Relaxed surfaces of SbP2La3 (Immm)

Miller indices refer to the conventional cell with roughly a = 4.4 Å, b = 13.2 Å, c = 6.2 Å. A slab's termination, or an adsorbate's site, needn't be the most stable one. Unless it was free, the lattice is the bulk crystal's, which may come from another functional.

A (001) slab (15 La, 10 P and 5 Sb atoms), relaxed in r2SCAN+rVV10:
30
Lattice="4.3644 0 0 0 13.2011 0 0 0 28.1347" pbc="T T F"
Sb 0 0 7.635
La 2.182 6.601 7.859
La 2.182 2.388 7.972
P 0 4.466 7.971
P 0 8.736 7.971
La 2.182 10.813 7.972
La 0 0 10.885
P 2.182 2.166 10.941
Sb 2.182 6.601 10.946
P 2.182 11.035 10.941
La 0 4.254 10.981
La 0 8.948 10.981
Sb 0 0 14.067
La 2.182 2.357 14.067
P 0 4.419 14.067
La 2.182 6.601 14.067
P 0 8.782 14.067
La 2.182 10.844 14.067
La 0 0 17.249
P 2.182 2.166 17.194
La 0 4.254 17.153
Sb 2.182 6.601 17.189
La 0 8.948 17.153
P 2.182 11.035 17.194
La 2.182 2.388 20.162
P 0 4.466 20.164
P 0 8.736 20.164
La 2.182 10.813 20.162
La 2.182 6.601 20.276
Sb 0 0 20.5

A (130) slab (15 La, 10 P and 5 Sb atoms), relaxed in r2SCAN+rVV10:
30
Lattice="6.2474 0 0 -3.1237 9.2965 0 0 0 28.2717" pbc="T T F"
Sb 0 6.165 7.717
La 0 2.924 7.917
P 3.124 9.263 8.028
La 3.124 0.09 8.096
P 3.124 3.051 8.073
La 3.124 6.127 8.061
La 3.124 9.164 10.93
La 3.124 3.061 11.049
P 3.124 6.153 11.003
P 0 9.281 11.033
Sb 0 3.092 11.059
La 0 6.294 11.1
La 3.124 6.074 14.011
Sb 0 0 14.136
La 3.124 0 14.136
P 0 6.218 14.097
P 3.124 3.078 14.175
La 0 3.223 14.26
P 3.124 0.016 17.239
La 3.124 3.003 17.171
La 0 6.236 17.223
Sb 3.124 6.204 17.213
La 0 0.133 17.342
P 0 3.143 17.269
P 0 0.034 20.244
La 0 3.17 20.211
P 0 6.246 20.199
La 0 9.206 20.176
La 3.124 6.372 20.355
Sb 3.124 3.132 20.555
